Relaxed structures from a DFT study of S at the coincidence interface of Cu(001) with TiN(001)

They can include metastable forms and reference structures, such as a clean host or a free molecule. Learned potentials proposed many of the starting structures, and made any amorphous part.

A periodic cell (Cu107S), relaxed in r2SCAN:
108
Lattice="10.727 0 0 0 10.727 0 0 0 10.727" pbc="T T T"
Cu 3.55 0.006 0
Cu 1.782 1.793 0.002
Cu 5.344 1.812 0.005
Cu 8.963 1.806 0
Cu 0.001 3.581 0.002
Cu 3.57 3.578 0.002
Cu 7.157 3.596 0.003
Cu 1.787 5.364 0.001
Cu 5.359 5.358 0.002
Cu 8.943 5.366 -0.001
Cu 3.575 7.146 -0.001
Cu 0.003 7.15 -0.001
Cu 5.34 8.922 -0.001
Cu 0.024 10.722 -0.001
Cu 5.338 0.004 1.818
Cu 3.569 1.793 1.793
Cu 7.156 1.807 1.818
Cu 10.725 1.785 1.792
Cu 1.781 3.578 1.79
Cu 5.365 3.577 1.793
Cu 8.943 3.579 1.792
Cu 3.576 5.36 1.79
Cu 7.152 5.365 1.793
Cu 10.726 5.369 1.788
Cu 1.791 7.149 1.789
Cu 5.361 7.149 1.79
Cu 8.937 7.153 1.787
Cu 0.005 8.934 1.788
Cu 3.575 8.938 1.792
Cu 7.146 8.92 1.813
Cu 1.787 10.725 1.795
Cu 8.962 10.721 1.815
Cu 3.57 0.001 3.584
Cu 1.783 1.791 3.578
Cu 5.362 1.792 3.581
Cu 8.943 1.786 3.582
Cu -0.001 3.582 3.576
Cu 3.569 3.58 3.577
Cu 7.155 3.581 3.581
Cu 1.786 5.366 3.575
Cu 5.362 5.364 3.576
Cu 8.941 5.369 3.576
Cu 3.574 7.146 3.579
Cu 7.15 7.148 3.58
Cu 0.002 7.151 3.577
Cu 1.789 8.933 3.578
Cu 5.36 8.934 3.583
Cu 8.939 8.934 3.582
Cu 0.004 10.722 3.582
Cu 7.151 10.724 3.606
Cu 5.357 0.002 5.364
Cu 0.002 1.792 5.362
Cu 3.571 1.794 5.362
Cu 7.154 1.795 5.362
Cu 1.786 3.58 5.362
Cu 5.36 3.579 5.361
Cu 8.944 3.579 5.36
Cu 0.001 5.366 5.364
Cu 3.573 5.362 5.362
Cu 7.151 5.364 5.363
Cu 1.788 7.148 5.364
Cu 5.359 7.147 5.367
Cu 8.941 7.148 5.366
Cu 0.002 8.932 5.366
Cu 3.574 8.934 5.365
Cu 7.147 8.932 5.367
Cu 1.788 10.726 5.364
Cu 8.944 10.724 5.365
Cu 3.57 0.003 7.146
Cu 7.15 0.004 7.123
Cu 1.786 1.793 7.149
Cu 5.361 1.794 7.144
Cu 8.944 1.793 7.143
Cu 0.002 3.581 7.148
Cu 3.571 3.577 7.149
Cu 7.151 3.58 7.145
Cu 7.147 7.144 7.148
Cu 1.791 8.934 7.15
Cu 5.359 8.939 7.147
Cu 8.939 8.934 7.147
Cu 0.006 10.725 7.143
Cu 1.788 5.362 7.152
Cu 5.361 5.358 7.15
Cu 8.941 5.362 7.151
Cu 0.005 7.147 7.152
Cu 3.575 7.144 7.151
Cu 1.788 0.001 8.933
Cu 5.339 0.009 8.912
Cu 0.001 1.788 8.935
Cu 3.569 1.794 8.939
Cu 7.155 1.811 8.911
Cu 1.783 3.578 8.938
Cu 5.363 3.575 8.939
Cu 8.942 3.577 8.937
Cu 3.575 5.358 8.94
Cu 7.151 5.359 8.934
Cu 10.726 5.366 8.939
Cu 1.793 7.148 8.938
Cu 5.36 7.145 8.936
Cu 8.937 7.149 8.936
Cu 0.005 8.934 8.935
Cu 3.577 8.94 8.936
Cu 7.146 8.92 8.91
Cu 8.964 10.726 8.907
Cu 7.145 7.127 10.724
Cu 1.794 8.934 10.725
Cu 8.957 8.918 10.721
S 7.148 10.72 10.726

A periodic cell (Cu108S), relaxed in r2SCAN:
109
Lattice="10.727 0 0 0 10.727 0 0 0 10.727" pbc="T T T"
Cu 1.837 1.836 0.005
Cu 5.304 1.842 0.006
Cu 0.058 3.636 0.005
Cu 3.57 3.601 -0.001
Cu 7.095 3.633 0.007
Cu 5.337 5.363 -0.001
Cu 8.938 5.361 0.009
Cu 0.049 7.1 0.001
Cu 7.1 7.098 0.005
Cu 1.845 8.885 0.004
Cu 5.306 8.884 0.004
Cu 3.575 10.726 0.009
Cu 8.943 2.118 0.098
Cu 8.939 8.642 0.087
Cu 0.304 10.715 0.087
Cu 6.831 10.724 0.093
Cu 0.035 1.823 1.829
Cu 3.57 1.815 1.811
Cu 7.114 1.822 1.828
Cu 1.803 3.596 1.804
Cu 5.342 3.593 1.806
Cu 0.026 5.368 1.81
Cu 3.574 5.364 1.801
Cu 7.123 5.364 1.812
Cu 1.804 7.134 1.803
Cu 5.346 7.133 1.806
Cu 0.034 8.903 1.83
Cu 3.575 8.911 1.811
Cu 7.116 8.904 1.829
Cu 5.285 0 1.868
Cu 8.94 3.656 1.873
Cu 8.937 7.081 1.861
Cu 1.858 10.723 1.863
Cu 8.941 10.723 1.94
Cu 0.018 -0.001 3.608
Cu 3.572 0 3.604
Cu 7.133 0 3.608
Cu 1.802 1.809 3.592
Cu 5.344 1.808 3.594
Cu 8.94 1.805 3.607
Cu 0.02 3.595 3.593
Cu 3.572 3.59 3.591
Cu 7.128 3.592 3.593
Cu 1.8 5.366 3.591
Cu 5.348 5.363 3.59
Cu 8.938 5.367 3.605
Cu 0.018 7.134 3.593
Cu 3.575 7.136 3.591
Cu 7.129 7.134 3.594
Cu 1.805 8.916 3.594
Cu 5.346 8.918 3.593
Cu 8.936 8.919 3.609
Cu 1.827 -0.001 5.332
Cu 5.322 0 5.332
Cu 0.023 1.813 5.344
Cu 7.128 1.812 5.346
Cu 8.938 3.615 5.332
Cu 8.937 7.11 5.332
Cu 0.022 8.913 5.346
Cu 7.125 8.914 5.347
Cu 8.937 -0.001 5.407
Cu 3.574 1.806 5.37
Cu 1.799 3.589 5.37
Cu 5.35 3.588 5.371
Cu 0.016 5.364 5.371
Cu 3.575 5.362 5.373
Cu 7.133 5.362 5.37
Cu 1.801 7.138 5.371
Cu 5.351 7.136 5.371
Cu 3.576 8.92 5.37
Cu 0.124 -0.001 7.04
Cu 7.023 0 7.045
Cu 8.94 1.909 7.043
Cu 8.935 8.811 7.039
Cu 3.576 0 7.129
Cu 1.802 1.806 7.143
Cu 5.345 1.808 7.144
Cu 0.017 3.592 7.143
Cu 7.134 3.591 7.144
Cu 8.938 5.363 7.129
Cu 0.018 7.134 7.143
Cu 7.131 7.132 7.143
Cu 1.806 8.92 7.141
Cu 5.347 8.92 7.143
Cu 3.574 3.585 7.152
Cu 1.797 5.363 7.153
Cu 5.353 5.36 7.152
Cu 3.577 7.138 7.152
Cu 8.94 10.716 8.355
Cu 5.316 0.003 8.907
Cu 0.002 1.79 8.917
Cu 3.572 1.802 8.927
Cu 7.147 1.794 8.92
Cu 1.79 3.581 8.93
Cu 5.357 3.58 8.932
Cu 8.94 3.622 8.905
Cu 0.012 5.365 8.925
Cu 3.575 5.362 8.931
Cu 7.137 5.362 8.927
Cu 1.795 7.145 8.929
Cu 5.357 7.142 8.931
Cu 8.937 7.108 8.907
Cu 0.008 8.931 8.913
Cu 3.578 8.925 8.925
Cu 7.142 8.931 8.917
Cu 1.833 10.725 8.908
S 8.928 0.025 10.433
Cu 1.813 5.367 10.725
Cu 3.575 7.124 10.726

A periodic cell (Cu104N36STi36), relaxed in r2SCAN with the first 31 atoms held:
177
Lattice="-7.5849 5.0566 0 -5.0566 -7.5849 0 3.7924 -2.5283 23.6599" pbc="T T T"
Ti -2.956 -7.203 19.231
Ti -5.434 -5.484 19.231
N -3.381 -5.057 19.236
Ti -1.305 -4.626 19.229
Ti -8.009 -3.838 19.235
Ti -3.754 -2.96 19.229
N -1.678 -2.529 19.236
Ti 0.374 -2.102 19.231
N 2.525 -1.682 19.234
Ti -2.104 -0.383 19.231
N -0.001 -0.001 19.191
Ti -4.635 1.309 19.235
N -2.529 1.681 19.234
N -0.866 -6.723 19.313
N 0.861 -4.191 19.315
N -5.921 -3.395 19.315
Ti -6.322 -1.265 19.269
N -4.193 -0.863 19.313
Cu -1.182 -6.408 21.412
Cu 1.172 -3.877 21.412
Cu -6.232 -3.709 21.412
Cu -3.877 -1.178 21.412
Cu -6.346 -6.317 21.674
Cu -3.788 -6.297 21.678
Cu -1.272 -1.289 21.678
Cu 1.286 -1.269 21.674
Cu -1.25 -8.886 21.751
Cu -3.756 -3.778 21.751
Cu -1.303 -3.808 21.751
Cu -3.809 1.3 21.751
Cu -6.322 -1.265 21.855
Cu -5.092 -6.317 1.543
Cu -10.143 -3.789 1.539
Cu -7.616 -3.778 1.54
Cu -5.078 1.269 1.54
Cu -2.553 1.277 1.536
Cu -7.603 3.805 1.547
Cu -5.074 -3.791 1.558
Cu -2.556 -3.784 1.555
Cu -7.608 -1.266 1.555
Cu -2.569 -1.263 1.558
Cu -10.127 -1.248 1.563
Cu -5.087 -1.242 1.553
Cu -7.618 1.282 1.562
Cu -3.832 -5.05 3.346
Cu -6.361 -5.043 3.32
Cu -11.413 -2.511 3.335
Cu -8.894 -2.525 3.342
Cu -6.355 -2.518 3.339
Cu -3.834 -2.514 3.347
Cu -1.306 -2.508 3.343
Cu -8.885 0.014 3.348
Cu -6.361 0.02 3.346
Cu -3.826 0.023 3.34
Cu -1.307 0.012 3.331
Cu -6.354 2.542 3.327
Cu -3.829 2.543 3.326
Cu -5.13 -6.306 5.116
Cu -10.162 -3.798 5.124
Cu -7.627 -3.796 5.119
Cu -5.117 -3.788 5.121
Cu -2.58 -3.769 5.125
Cu -10.176 -1.255 5.136
Cu -7.632 -1.253 5.11
Cu -5.101 -1.242 5.119
Cu -2.571 -1.23 5.133
Cu -0.045 -1.248 5.111
Cu -7.63 1.305 5.125
Cu -5.1 1.302 5.122
Cu -2.575 1.305 5.122
Cu -3.888 -7.629 6.886
Cu -3.912 -5.063 6.904
Cu -8.893 -2.555 6.855
Cu -6.368 -2.526 6.898
Cu -3.851 -2.514 6.892
Cu -1.294 -2.453 6.93
Cu -8.906 0.04 6.868
Cu -6.387 0.037 6.88
Cu -3.85 0.07 6.875
Cu -1.328 0.08 6.932
Cu -6.408 -5.034 6.984
Cu -6.354 2.562 6.958
Cu -3.835 2.557 6.998
Cu -2.601 -6.447 8.474
Cu -2.594 -3.783 8.569
Cu -5.159 -1.305 8.611
Cu -7.665 -1.151 8.633
Cu -2.606 -1.086 8.61
Cu -5.136 1.256 8.644
Cu -7.657 -3.631 8.699
Cu -5.162 -6.335 8.765
Cu -5.102 -3.839 8.823
Cu -0.021 -1.231 8.764
Cu -7.667 1.33 8.756
Cu -2.608 1.576 9.127
Cu -10.068 -3.99 9.181
Cu -3.404 -5.207 10.263
Cu -1.608 -2.463 10.262
Cu -6.427 -2.469 10.442
Cu -8.99 -2.03 10.405
Cu -6.394 0.044 10.381
Cu -3.871 -7.53 10.53
S -3.983 -0.675 10.466
Cu -1.332 -0.056 10.602
Cu 0.706 -2.402 10.92
Cu -5.724 -5.217 10.954
Cu -1.129 -4.684 10.994
Cu -8.037 -4.166 11.048
Cu -3.97 -3.016 10.976
Cu -4.575 1.59 11.018
N -2.945 -7.18 12.984
N -5.474 -5.474 12.984
Ti -3.355 -5.114 12.958
N -1.235 -4.651 12.986
Ti -10.117 -4.146 12.989
N -8 -3.806 13.013
Ti -5.9 -3.355 13.037
N -3.778 -2.95 12.991
Ti -1.658 -2.518 12.984
N 0.451 -2.132 12.969
Ti -8.361 -1.695 12.98
N -6.29 -1.279 12.995
Ti -4.207 -0.861 13.009
N -2.081 -0.43 12.954
Ti 0.007 -0.01 12.984
Ti -6.709 0.804 13.025
N -4.601 1.238 13.015
Ti -2.497 1.625 13.026
N -7.569 -5.908 15.041
N -3.357 -5.067 15.017
N -10.105 -4.217 15.027
N -1.67 -2.539 15.023
N -8.412 -1.691 15.05
N 0.01 -0.009 15.021
Ti -2.932 -7.163 15.083
Ti -5.459 -5.479 15.072
Ti -1.258 -4.648 15.068
Ti -8.005 -3.8 15.074
N -5.888 -3.378 15.066
Ti -3.773 -2.964 15.078
Ti 0.438 -2.12 15.067
Ti -6.301 -1.271 15.111
N -4.201 -0.851 15.065
Ti -2.101 -0.44 15.084
N -6.729 0.833 15.06
Ti -4.623 1.266 15.083
Ti -2.53 -9.266 17.158
N -2.943 -7.167 17.194
Ti -0.834 -6.746 17.187
N -5.47 -5.48 17.187
Ti -3.362 -5.07 17.156
N -1.257 -4.639 17.191
Ti 0.849 -4.223 17.181
N -7.999 -3.794 17.199
Ti -5.893 -3.367 17.179
N -3.788 -2.956 17.195
Ti -1.684 -2.524 17.152
N 0.423 -2.113 17.185
N -6.317 -1.267 17.237
Ti -4.21 -0.848 17.176
N -2.103 -0.424 17.194
Ti 0.006 -0.006 17.156
N -4.633 1.262 17.201
Ti -2.52 1.676 17.157
Cu -2.526 -7.557 23.394
Cu -0.011 -7.605 23.432
Cu -2.521 -5.081 23.438
Cu -0.04 -5.057 23.429
Cu -7.565 -5.032 23.435
Cu -5.094 -5.036 23.396
Cu -5.044 -2.523 23.433
Cu -2.565 -2.493 23.434
Cu 0.008 -2.538 23.395
Cu 2.48 -2.549 23.429
Cu -5.074 0.029 23.432
Cu -2.559 -0.022 23.394
Cu -0.015 0.006 23.42

A periodic cell (Cu104N36STi36), relaxed in r2SCAN with the first 31 atoms held:
177
Lattice="-7.5849 5.0566 0 -5.0566 -7.5849 0 3.7924 -2.5283 23.6599" pbc="T T T"
Ti -2.956 -7.203 19.231
Ti -5.434 -5.484 19.231
N -3.381 -5.057 19.236
Ti -1.305 -4.626 19.229
Ti -8.009 -3.838 19.235
Ti -3.754 -2.96 19.229
N -1.678 -2.529 19.236
Ti 0.374 -2.102 19.231
N 2.525 -1.682 19.234
Ti -2.104 -0.383 19.231
N -0.001 -0.001 19.191
Ti -4.635 1.309 19.235
N -2.529 1.681 19.234
N -0.866 -6.723 19.313
N 0.861 -4.191 19.315
N -5.921 -3.395 19.315
Ti -6.322 -1.265 19.269
N -4.193 -0.863 19.313
Cu -1.182 -6.408 21.412
Cu 1.172 -3.877 21.412
Cu -6.232 -3.709 21.412
Cu -3.877 -1.178 21.412
Cu -6.346 -6.317 21.674
Cu -3.788 -6.297 21.678
Cu -1.272 -1.289 21.678
Cu 1.286 -1.269 21.674
Cu -1.25 -8.886 21.751
Cu -3.756 -3.778 21.751
Cu -1.303 -3.808 21.751
Cu -3.809 1.3 21.751
Cu -6.322 -1.265 21.855
Cu -5.043 -6.325 1.546
Cu -10.092 -3.797 1.537
Cu -7.565 -3.788 1.535
Cu -7.557 -1.278 1.55
Cu -5.026 1.258 1.538
Cu -2.502 1.268 1.536
Cu -7.55 3.797 1.548
Cu -5.026 -3.801 1.558
Cu -2.503 -3.791 1.554
Cu -10.076 -1.256 1.561
Cu -5.032 -1.255 1.55
Cu -2.514 -1.271 1.561
Cu -7.566 1.272 1.562
Cu -8.807 -5.058 3.321
Cu -6.292 -5.055 3.324
Cu -3.758 -5.057 3.341
Cu -11.336 -2.52 3.332
Cu -8.816 -2.54 3.339
Cu -6.284 -2.532 3.339
Cu -3.762 -2.526 3.347
Cu -1.227 -2.52 3.342
Cu -8.806 -0.004 3.344
Cu -6.279 -0.004 3.338
Cu -3.748 0.007 3.341
Cu -1.232 0.002 3.339
Cu -6.27 2.524 3.327
Cu -5.028 -6.301 5.114
Cu -10.056 -3.818 5.116
Cu -7.539 -3.818 5.126
Cu -5.025 -3.799 5.124
Cu -2.481 -3.786 5.109
Cu -10.074 -1.265 5.128
Cu -7.54 -1.277 5.118
Cu -5 -1.263 5.126
Cu -2.473 -1.252 5.139
Cu 0.065 -1.261 5.097
Cu -7.513 1.273 5.104
Cu -4.984 1.272 5.126
Cu -2.482 1.283 5.136
Cu -3.752 -7.613 6.85
Cu -3.787 -5.051 6.916
Cu -8.799 -2.581 6.875
Cu -6.267 -2.552 6.896
Cu -3.724 -2.556 6.901
Cu -1.133 -2.505 6.877
Cu -8.794 0.033 6.865
Cu -6.254 0.012 6.872
Cu -3.715 0.025 6.926
Cu -1.184 0.052 6.903
Cu -6.199 2.528 6.947
Cu -8.783 -5.065 7.013
Cu -6.304 -5.058 6.992
Cu -2.499 -6.417 8.49
Cu -2.397 -1.188 8.546
Cu -2.41 -3.791 8.644
Cu -5.013 -1.364 8.628
Cu -7.539 -1.161 8.598
Cu -5.048 -6.341 8.748
Cu -7.551 -3.687 8.707
Cu 0.24 -1.22 8.686
Cu -4.985 1.153 8.706
Cu -7.471 1.312 8.729
Cu -4.995 -3.852 8.809
Cu -9.956 -4.036 9.204
Cu -2.558 1.491 9.194
Cu -3.414 -5.214 10.275
Cu -6.334 -2.484 10.414
Cu -8.846 -2.017 10.366
Cu -3.735 -0.436 10.387
Cu -6.27 -0.048 10.422
S -1.783 -2.37 10.461
Cu -1.139 -0.098 10.474
Cu -3.692 -7.554 10.617
Cu -5.729 -5.237 10.937
Cu -1.072 -4.679 10.902
Cu 0.656 -2.388 10.899
Cu -4.032 -2.941 10.986
Cu -8.02 -4.148 11.06
Cu -4.637 1.657 11.059
N -2.989 -7.171 12.956
N -5.511 -5.479 12.972
Ti -3.389 -5.108 12.977
N -1.282 -4.627 12.95
Ti -10.149 -4.135 12.999
N -8.038 -3.793 13.016
Ti -5.935 -3.348 13.015
N -3.819 -2.95 12.997
Ti -1.714 -2.497 13.002
N 0.396 -2.119 12.971
Ti -8.397 -1.672 12.973
N -6.34 -1.264 13.015
Ti -4.295 -0.845 13.014
N -2.128 -0.43 12.987
Ti -0.027 0.003 13.007
Ti -6.749 0.815 13.031
N -4.653 1.261 13.014
Ti -2.535 1.596 12.993
N -3.387 -5.061 15.021
N -1.703 -2.53 15.043
N -8.442 -1.684 15.043
N -0.017 -0.002 15.028
N -2.544 1.68 15.031
N -5.076 3.375 15.031
Ti -2.953 -7.156 15.08
Ti -5.495 -5.473 15.068
Ti -1.288 -4.633 15.072
Ti -8.028 -3.801 15.069
N -5.918 -3.375 15.056
Ti -3.806 -2.96 15.08
Ti 0.405 -2.112 15.076
Ti -6.342 -1.268 15.117
N -4.236 -0.846 15.061
Ti -2.136 -0.434 15.088
N -6.761 0.842 15.063
Ti -4.649 1.276 15.076
Ti -1.697 -2.522 17.147
N -2.955 -7.165 17.191
Ti -0.846 -6.742 17.185
N -5.482 -5.477 17.187
Ti -3.374 -5.067 17.151
N -1.27 -4.638 17.194
Ti 0.834 -4.22 17.178
N -8.011 -3.793 17.196
Ti -5.912 -3.368 17.182
N -3.805 -2.952 17.197
N 0.412 -2.11 17.19
Ti 2.517 -1.679 17.157
N -6.33 -1.265 17.238
Ti -4.229 -0.845 17.182
N -2.118 -0.42 17.199
Ti -0.007 -0.001 17.152
N -4.646 1.264 17.2
Ti -2.533 1.679 17.159
Cu -5.046 -7.586 23.42
Cu -2.503 -7.56 23.393
Cu 0.016 -7.612 23.432
Cu -2.493 -5.089 23.432
Cu -0.012 -5.058 23.43
Cu -7.54 -5.034 23.43
Cu -5.069 -5.042 23.397
Cu 2.507 -2.551 23.433
Cu -5.018 -2.523 23.43
Cu -2.537 -2.501 23.438
Cu 0.035 -2.544 23.391
Cu -5.047 0.023 23.43
Cu -2.534 -0.025 23.395

A periodic cell (Cu104N36STi36), relaxed in r2SCAN with the first 31 atoms held:
177
Lattice="-7.5849 5.0566 0 -5.0566 -7.5849 0 3.7924 -2.5283 23.6599" pbc="T T T"
Ti -2.956 -7.203 19.231
Ti -5.434 -5.484 19.231
N -3.381 -5.057 19.236
Ti -1.305 -4.626 19.229
Ti -8.009 -3.838 19.235
Ti -3.754 -2.96 19.229
N -1.678 -2.529 19.236
Ti 0.374 -2.102 19.231
N 2.525 -1.682 19.234
Ti -2.104 -0.383 19.231
N -0.001 -0.001 19.191
Ti -4.635 1.309 19.235
N -2.529 1.681 19.234
N -0.866 -6.723 19.313
N 0.861 -4.191 19.315
N -5.921 -3.395 19.315
Ti -6.322 -1.265 19.269
N -4.193 -0.863 19.313
Cu -1.182 -6.408 21.412
Cu 1.172 -3.877 21.412
Cu -6.232 -3.709 21.412
Cu -3.877 -1.178 21.412
Cu -6.346 -6.317 21.674
Cu -3.788 -6.297 21.678
Cu -1.272 -1.289 21.678
Cu 1.286 -1.269 21.674
Cu -1.25 -8.886 21.751
Cu -3.756 -3.778 21.751
Cu -1.303 -3.808 21.751
Cu -3.809 1.3 21.751
Cu -6.322 -1.265 21.855
Cu -5.038 -6.325 1.535
Cu -10.091 -3.792 1.526
Cu -7.562 -3.783 1.526
Cu -2.5 -3.789 1.546
Cu -10.072 -1.256 1.549
Cu -7.555 -1.275 1.542
Cu -5.032 -1.25 1.545
Cu -5.025 1.262 1.53
Cu -2.498 1.271 1.526
Cu -7.548 3.801 1.536
Cu -5.023 -3.8 1.552
Cu -2.513 -1.267 1.554
Cu -7.564 1.277 1.555
Cu -6.285 -5.054 3.308
Cu -3.748 -5.063 3.325
Cu -8.805 -5.048 3.299
Cu -11.33 -2.52 3.324
Cu -8.811 -2.532 3.329
Cu -6.281 -2.525 3.331
Cu -3.756 -2.523 3.333
Cu -1.225 -2.514 3.333
Cu -8.801 0 3.33
Cu -6.282 0.004 3.329
Cu -3.746 0.014 3.328
Cu -1.225 0.002 3.325
Cu -6.275 2.535 3.312
Cu -5.01 -6.307 5.097
Cu -10.05 -3.806 5.107
Cu -7.534 -3.816 5.102
Cu -5.011 -3.816 5.091
Cu -2.474 -3.793 5.093
Cu -10.061 -1.267 5.122
Cu -7.542 -1.264 5.117
Cu -4.998 -1.252 5.101
Cu 0.073 -1.26 5.097
Cu -2.469 -1.246 5.124
Cu -7.524 1.286 5.094
Cu -4.994 1.308 5.087
Cu -2.475 1.297 5.103
Cu -6.237 -2.571 6.837
Cu -3.731 -2.573 6.84
Cu -6.248 0.067 6.826
Cu -3.732 -7.615 6.864
Cu -3.758 -5.07 6.915
Cu -8.773 -2.598 6.876
Cu -1.14 -2.506 6.881
Cu -8.81 0.047 6.878
Cu -3.752 0.092 6.851
Cu -1.179 0.062 6.863
Cu -8.769 -5.051 7.013
Cu -6.289 -5.062 6.965
Cu -6.197 2.541 6.962
Cu -2.513 -1.165 8.401
Cu -2.441 -6.453 8.52
Cu -5.001 -1.326 8.549
Cu -7.442 -1.185 8.458
Cu -5.014 -6.302 8.705
Cu -7.449 -3.707 8.725
Cu -2.434 -3.709 8.686
Cu 0.195 -1.258 8.678
Cu -5.022 1.176 8.73
Cu -4.925 -3.817 8.76
Cu -7.56 1.322 8.774
Cu -9.901 -3.962 9.109
Cu -2.594 1.458 9.198
Cu -3.381 -5.223 10.261
Cu -1.571 -2.096 10.316
Cu -6.187 -2.477 10.407
Cu -8.577 -1.766 10.356
Cu -3.73 -0.571 10.368
Cu -6.365 -0.06 10.41
S -0.508 -0.032 10.507
Cu -5.769 -4.973 10.842
Cu -3.187 -7.58 10.92
Cu 0.807 -2.532 10.861
Cu -1.158 -4.424 10.976
Cu -3.806 -2.967 10.986
Cu -8.122 -4.036 11.052
Cu -4.531 1.56 11.063
N -5.518 -5.485 12.935
N -2.998 -7.182 12.958
Ti -3.399 -5.077 12.972
N -1.28 -4.637 12.981
N -8.039 -3.792 13.023
Ti -5.929 -3.336 13.009
N -3.818 -2.953 12.995
Ti -1.709 -2.5 13.004
N 0.405 -2.111 12.964
Ti -8.398 -1.673 12.967
N -6.336 -1.263 13.018
Ti -4.258 -0.844 12.983
Ti -0.061 -0.017 12.984
Ti -6.749 0.812 13.023
N -4.647 1.263 13.025
Ti -2.526 1.631 13.025
Ti -5.092 3.378 13.04
N -2.141 -0.419 13.052
N -3.389 -5.062 15.018
N -1.705 -2.536 15.034
N -8.446 -1.686 15.042
N -0.022 -0.003 15.036
N -2.543 1.686 15.04
N -5.078 3.369 15.05
Ti -2.968 -7.162 15.068
Ti -5.487 -5.478 15.072
Ti -1.288 -4.648 15.072
Ti -8.026 -3.782 15.077
N -5.916 -3.374 15.056
Ti -3.809 -2.951 15.076
Ti 0.399 -2.111 15.081
Ti -6.339 -1.268 15.118
N -4.234 -0.849 15.058
Ti -2.135 -0.436 15.104
N -6.76 0.839 15.064
Ti -4.648 1.258 15.087
N -2.955 -7.166 17.186
Ti -0.845 -6.741 17.19
N -5.483 -5.477 17.189
Ti -3.381 -5.067 17.151
N -1.274 -4.638 17.192
Ti 0.835 -4.224 17.182
N -8.012 -3.791 17.199
Ti -5.908 -3.366 17.183
N -3.803 -2.952 17.194
Ti -1.697 -2.527 17.159
N 0.41 -2.112 17.194
Ti 2.513 -1.683 17.156
N -6.331 -1.267 17.237
Ti -4.235 -0.847 17.198
N -2.12 -0.422 17.204
Ti -0.008 0.001 17.152
N -4.646 1.262 17.204
Ti -2.529 1.682 17.159
Cu -5.045 -7.584 23.414
Cu -2.5 -7.558 23.387
Cu 0.017 -7.61 23.427
Cu -2.491 -5.087 23.43
Cu -0.012 -5.055 23.428
Cu -7.538 -5.032 23.422
Cu -5.067 -5.04 23.39
Cu 2.507 -2.55 23.428
Cu -5.015 -2.521 23.427
Cu -2.537 -2.499 23.435
Cu 0.035 -2.543 23.389
Cu -5.048 0.024 23.427
Cu -2.533 -0.024 23.389
